Relaxed surfaces of Pt3Co8 (I4/mmm)

Miller indices refer to the conventional cell with roughly a = 2.6 Å, c = 39.2 Å. A slab's termination, or an adsorbate's site, needn't be the most stable one. Unless it was free, the lattice is the bulk crystal's, which may come from another functional.

A (1 0 11) slab (40 Co and 15 Pt atoms, net moment 82.4 μB), relaxed in r2SCAN:
55
Lattice="2.6442 0 0 -1.3221 24.1036 0 0 0 22.878" pbc="T T F"
Pt 1.328 21.61 7.121
Co -0.023 1.813 7.245
Pt 1.314 4.182 7.169
Co 0.016 10.539 7.239
Pt 1.326 12.901 7.164
Co -0.006 19.262 7.259
Co 0.017 23.835 7.341
Co -0.011 6.383 7.436
Co 1.32 8.465 7.373
Co 0.011 15.103 7.431
Co 1.328 17.182 7.376
Co 0.003 0.254 9.275
Pt 1.31 2.587 9.337
Co -0.003 8.969 9.266
Pt 1.33 11.307 9.329
Co 0.005 17.708 9.263
Pt 1.322 20.05 9.344
Co -0.003 22.316 9.278
Co -0.011 4.87 9.363
Co 1.312 6.913 9.386
Co 0.01 13.594 9.36
Co 1.332 15.643 9.376
Co 1.328 22.815 11.317
Pt 1.32 1.014 11.438
Co 1.313 5.38 11.44
Co -0.016 7.453 11.365
Pt 1.322 9.745 11.439
Co 1.331 14.109 11.438
Co 0.017 16.177 11.359
Pt 1.324 18.475 11.44
Co -0.017 3.312 11.519
Co 0.016 12.037 11.513
Co -0.006 20.778 11.561
Co 1.312 3.846 13.502
Co -0.01 5.895 13.518
Pt 1.314 8.182 13.549
Co 1.332 12.577 13.492
Co 0.011 14.619 13.515
Pt 1.334 16.903 13.541
Pt 0 23.543 13.534
Co -0.005 1.781 13.615
Co 0.003 10.52 13.612
Co -0.003 19.235 13.603
Co 1.325 21.277 13.6
Co -0.011 4.386 15.447
Co 0.011 13.106 15.442
Co 1.316 2.308 15.502
Co 1.324 11.024 15.505
Co 1.305 19.758 15.537
Co 0.006 0.228 15.619
Co -0.016 8.95 15.639
Co 0.023 17.676 15.633
Pt 1.318 6.588 15.714
Pt 1.33 15.308 15.709
Pt -0.006 21.983 15.757

A (105) slab (40 Co and 15 Pt atoms, net moment 83.6 μB), relaxed in r2SCAN:
55
Lattice="2.6442 0 0 -1.3221 21.3337 0 0 0 25.7552" pbc="T T F"
Co -0.048 13.167 7.455
Co -0.024 0.899 7.609
Pt 1.271 10.924 7.64
Pt 1.281 17.972 7.912
Co -0.057 20.186 7.857
Co -0.028 15.691 8.038
Co -0.056 8.631 8.066
Co 1.332 6.412 8.265
Pt -0.015 4.137 8.535
Co 1.291 14.057 9.19
Co 1.277 1.947 9.261
Co -0.028 12.034 9.626
Co 1.18 21.056 9.642
Co -0.01 7.348 10.042
Co -0.041 18.809 9.963
Pt 1.298 9.707 10.077
Pt 1.322 16.468 10.296
Co 1.302 5.346 10.391
Co -0.015 14.193 11.149
Pt -0.021 3.186 11.217
Co 1.319 0.844 11.44
Co 1.321 12.24 11.67
Co -1.216 19.942 11.733
Pt 1.315 8.047 12.22
Co 0.027 17.842 12.219
Co -0.031 10.316 12.266
Co -0.001 5.775 12.359
Pt 1.322 15.598 12.878
Co 1.323 4.087 13.396
Pt 0.007 1.816 13.535
Co -0.027 13.354 13.536
Co 0.031 20.881 13.489
Co 1.216 11.255 14.022
Co 1.323 18.956 14.086
Co 0.003 9.019 14.316
Pt 1.343 6.677 14.538
Co 0.015 17.004 14.606
Co 0.02 4.517 15.365
Pt 1.322 14.728 15.459
Pt 0.024 0.155 15.679
Co 1.332 2.515 15.714
Co 0.041 12.388 15.792
Co 1.464 10.14 16.113
Co 0.028 19.162 16.129
Co 0.046 7.916 16.494
Co 1.353 17.139 16.565
Pt 1.337 5.726 17.22
Co -0.01 3.451 17.49
Co 1.378 1.232 17.689
Co 0.028 15.505 17.718
Pt 1.363 13.225 17.843
Co 0.057 11.011 17.898
Co 1.347 8.964 18.146
Pt 1.373 20.272 18.115
Co 0.048 18.029 18.3

A (105) slab (40 Co and 15 Pt atoms, net moment 83.5 μB), relaxed in r2SCAN:
55
Lattice="2.6442 0 0 -1.3221 20.3268 0 0 0 26.4822" pbc="T T F"
Co 1.336 12.769 7.376
Co 1.3 5.075 7.459
Pt -0.007 2.93 7.852
Co -0.019 10.817 7.868
Co -0.018 18.609 8.129
Pt 1.312 8.639 8.229
Pt 1.312 16.364 8.295
Co 1.311 0.756 8.519
Co -0.015 14.099 8.832
Co -0.01 6.397 8.906
Co 1.304 12.047 9.565
Co 1.322 4.235 9.67
Co 1.313 19.585 9.875
Co 0 9.981 10.104
Co 0.002 17.527 10.27
Pt -0.002 2.058 10.504
Pt 1.322 7.737 10.77
Pt 1.32 15.258 10.789
Co 0.005 5.521 11.197
Co -0.002 12.978 11.375
Co 1.319 0.129 11.681
Co 1.32 10.964 11.947
Co 1.319 3.795 12.237
Co 1.32 18.468 12.158
Co 0 8.987 12.612
Co -0.002 16.526 12.754
Pt 1.326 6.548 13.227
Pt 1.322 14.307 13.241
Pt -0.004 1.739 13.255
Co 0.002 12.088 13.729
Co 0 19.627 13.871
Co 0.003 4.492 14.246
Co 1.324 10.147 14.325
Co 1.324 17.65 14.535
Co 0.003 8.159 14.801
Co 0.002 15.637 15.107
Co 1.317 2.766 15.285
Pt 0 0.551 15.712
Pt 1.324 13.357 15.693
Pt 1.324 6.229 15.979
Co -0.002 11.088 16.212
Co 0 18.634 16.378
Co 1.331 9.029 16.608
Co 0 4.053 16.812
Co 1.34 16.568 16.917
Co 1.332 1.891 17.577
Co 0.015 14.516 17.65
Co 0.011 7.532 17.963
Pt 1.332 12.25 18.187
Pt 1.333 19.975 18.253
Co 0.018 10.005 18.354
Pt 1.329 5.357 18.63
Co 0.019 17.797 18.614
Co 0.022 3.213 19.023
Co 1.308 15.846 19.106

A (103) slab (32 Co and 12 Pt atoms, net moment 66.6 μB), relaxed in r2SCAN with the first 17 atoms held:
44
Lattice="2.6442 0 0 -1.3221 19.6267 0 0 0 25.0044" pbc="T T F"
Pt 0 5.191 10.613
Co 0 19.603 10.887
Co 1.322 14.086 11.099
Co 0 8.581 11.313
Co 1.322 3.083 11.528
Pt 1.322 17.489 11.801
Co 0 12.269 12.074
Co 1.322 6.771 12.289
Co 0 1.266 12.503
Co 0 15.376 12.715
Pt 1.322 10.161 12.989
Pt 0 4.657 13.203
Co 0 19.068 13.477
Co 1.322 13.552 13.689
Co 0 8.047 13.903
Co 1.322 2.548 14.118
Pt 1.322 16.955 14.391
Co 1.307 7.783 7.395
Co -0.004 2.26 7.6
Pt 1.324 11.184 7.831
Pt -0.011 5.674 7.948
Co 1.32 0.478 8.455
Co -0.003 9.159 8.792
Co 1.318 14.607 8.767
Co 1.316 3.619 8.972
Pt 1.321 18.034 9.16
Co -0.003 12.768 9.413
Co 1.333 7.264 9.682
Co -0.001 1.804 9.973
Co -0.001 15.961 10.158
Pt 1.318 10.708 10.436
Co 0.005 11.701 14.634
Co 1.338 6.195 14.803
Co 0.021 0.652 15.077
Co 0.01 14.893 15.318
Pt 1.334 9.59 15.739
Pt 0.01 4.155 15.866
Co -0.003 18.521 16.039
Co 0.015 7.471 16.241
Co 1.328 13.053 16.167
Co 1.326 2.048 16.431
Pt 1.325 16.422 17.031
Co 0.003 11.351 17.054
Co 0.021 14.29 17.653
